Relaxed structures: I41/amd HfSiO4(110) on I-42d AgAlTe2(110)

4 cells of HfSiO4(110) on 2 of AgAlTe2(110), with [1-10] along [1-10]; the film is strained by +0.9% and −3.3% in the plane and +1.9% along its normal. The learned potential PET-MAD placed the film on the substrate, for up to three pairs of terminations. DFT then relaxed up to 6 Å on each side of the interface, with the rest of the substrate held and the rest of the film rigid, and the same atoms of each slab alone.

The strained slab of I41/amd HfSiO4(110) alone (32 Hf, 128 O and 32 Si atoms), relaxed in r2SCAN+rVV10:
192
Lattice="5.355 7.1874 0 -9.6467 7.1874 0 0 0 32" pbc="T T F"
O 0.166 0.497 6.788
O -4.657 4.091 6.788
O 0.432 5.887 6.788
O -2.395 6.482 6.787
O 2.694 8.279 6.787
O -4.391 9.481 6.788
O -7.218 10.076 6.787
O -2.129 11.873 6.787
Si -0.982 6.184 7.573
Si 4.107 7.981 7.573
Si -5.805 9.778 7.573
Si -0.716 11.575 7.573
Hf 1.43 4.387 7.81
Hf -3.394 7.981 7.81
Hf 1.696 9.777 7.81
Hf -3.128 13.371 7.81
O -1.487 2.136 8.545
O -0.744 4.84 8.544
O -6.311 5.73 8.545
O 4.345 6.637 8.544
O -1.221 7.527 8.545
O -5.568 8.434 8.544
O -0.479 10.231 8.544
O -6.045 11.121 8.545
O 0.944 3.03 9.248
O -3.879 6.624 9.248
O 1.21 8.421 9.248
O -3.613 12.014 9.248
O -3.176 3.946 9.25
O 1.913 5.743 9.25
O -7.999 7.54 9.25
O -2.91 9.336 9.25
Hf -1.115 3.489 10.08
Si -3.527 5.285 10.106
Hf -5.939 7.083 10.08
Si 1.562 7.082 10.106
Si -8.351 8.879 10.106
Hf -0.85 8.88 10.08
Si -3.262 10.676 10.106
Hf -5.673 12.473 10.08
O -0.065 1.666 10.972
O -4.889 5.259 10.972
O -2.165 5.313 10.971
O 0.201 7.056 10.972
O 2.924 7.11 10.971
O -6.989 8.907 10.971
O -4.623 10.65 10.972
O -1.9 10.704 10.971
O -2.297 2.617 11.577
O 0.067 4.363 11.575
O 2.792 4.414 11.577
O -7.12 6.21 11.577
O -4.757 7.957 11.575
O -2.031 8.007 11.577
O 0.333 9.754 11.575
O -4.491 13.347 11.575
Si 1.429 4.388 12.453
Hf -0.983 6.185 12.463
Si -3.394 7.982 12.453
Hf 4.106 7.982 12.463
Hf -5.807 9.779 12.463
Si 1.695 9.779 12.453
Hf -0.718 11.575 12.463
Si -3.129 13.372 12.453
O 1.814 3.092 13.342
O -4.047 3.885 13.344
O 1.042 5.682 13.344
O -3.009 6.686 13.342
O -8.87 7.479 13.344
O 2.08 8.482 13.342
O -3.781 9.276 13.344
O -2.744 12.076 13.342
O -0.73 2.194 13.934
O -1.503 4.783 13.932
O -5.554 5.787 13.934
O 3.587 6.58 13.932
O -0.464 7.584 13.934
O -6.326 8.377 13.932
O -1.237 10.174 13.932
O -5.288 11.178 13.934
Si -1.117 3.489 14.823
Hf -3.527 5.288 14.814
Si -5.94 7.083 14.823
Hf 1.562 7.084 14.814
Hf -8.35 8.881 14.814
Si -0.851 8.879 14.823
Hf -3.261 10.678 14.814
Si -5.674 12.473 14.823
O -2.483 3.456 15.695
O 0.25 3.523 15.694
O 2.606 5.252 15.695
O -7.306 7.049 15.695
O -4.573 7.117 15.694
O -2.217 8.846 15.695
O 0.516 8.914 15.694
O -4.308 12.508 15.694
O 0.119 0.829 16.307
O -4.705 4.423 16.307
O -2.349 6.151 16.305
O 0.385 6.22 16.307
O 2.74 7.948 16.305
O -7.172 9.745 16.305
O -4.439 9.813 16.307
O -2.083 11.542 16.305
Hf 1.428 4.388 17.187
Si -0.983 6.185 17.177
Hf -3.395 7.982 17.187
Si 4.106 7.982 17.177
Si -5.806 9.779 17.177
Hf 1.694 9.779 17.187
Si -0.717 11.575 17.177
Hf -3.129 13.372 17.187
O -1.635 2.088 18.068
O -0.598 4.889 18.066
O -6.458 5.682 18.068
O 4.492 6.686 18.066
O -1.369 7.479 18.068
O -5.421 8.482 18.066
O -0.332 10.279 18.066
O -6.192 11.072 18.068
O 0.909 2.986 18.656
O -3.142 3.991 18.658
O 1.947 5.787 18.658
O -3.914 6.58 18.656
O -7.965 7.584 18.658
O 1.175 8.377 18.656
O -2.876 9.381 18.658
O -3.648 11.97 18.656
Hf -1.115 3.491 19.538
Si -3.529 5.286 19.547
Hf -5.939 7.084 19.538
Si 1.561 7.083 19.547
Si -8.352 8.879 19.547
Hf -0.85 8.881 19.538
Si -3.263 10.676 19.547
Hf -5.673 12.475 19.538
O -0.067 1.669 20.421
O -4.891 5.262 20.421
O -2.167 5.309 20.423
O 0.199 7.059 20.421
O 2.922 7.106 20.423
O -6.99 8.903 20.423
O -4.625 10.653 20.421
O -1.901 10.7 20.423
O -2.299 2.611 21.029
O 0.068 4.367 21.029
O 2.79 4.408 21.029
O -7.123 6.205 21.029
O -4.755 7.961 21.029
O -2.033 8.002 21.029
O 0.334 9.758 21.029
O -4.489 13.351 21.029
Si 1.429 4.389 21.894
Hf -0.983 6.186 21.925
Si -3.394 7.983 21.894
Hf 4.106 7.983 21.925
Hf -5.807 9.78 21.925
Si 1.695 9.78 21.894
Hf -0.717 11.577 21.925
Si -3.128 13.373 21.894
O 1.779 3.053 22.755
O -4.008 3.932 22.75
O 1.081 5.728 22.75
O -3.044 6.646 22.755
O -8.832 7.525 22.75
O 2.045 8.443 22.755
O -3.742 9.322 22.75
O -2.779 12.037 22.755
O -0.881 2.15 23.454
O -1.35 4.833 23.457
O -5.704 5.743 23.454
O 3.739 6.63 23.457
O -0.615 7.54 23.454
O -6.174 8.427 23.457
O -1.084 10.223 23.457
O -5.438 11.134 23.454
Hf -3.53 5.288 24.188
Hf 1.56 7.085 24.188
Hf -8.353 8.882 24.188
Hf -3.264 10.678 24.188
Si -1.117 3.491 24.431
Si -5.941 7.085 24.431
Si -0.851 8.882 24.431
Si -5.675 12.475 24.431
O 0.287 3.179 25.227
O -2.525 3.799 25.224
O 2.565 5.596 25.224
O -4.536 6.773 25.227
O -7.348 7.393 25.224
O 0.553 8.569 25.227
O -2.259 9.19 25.224
O -4.27 12.163 25.227
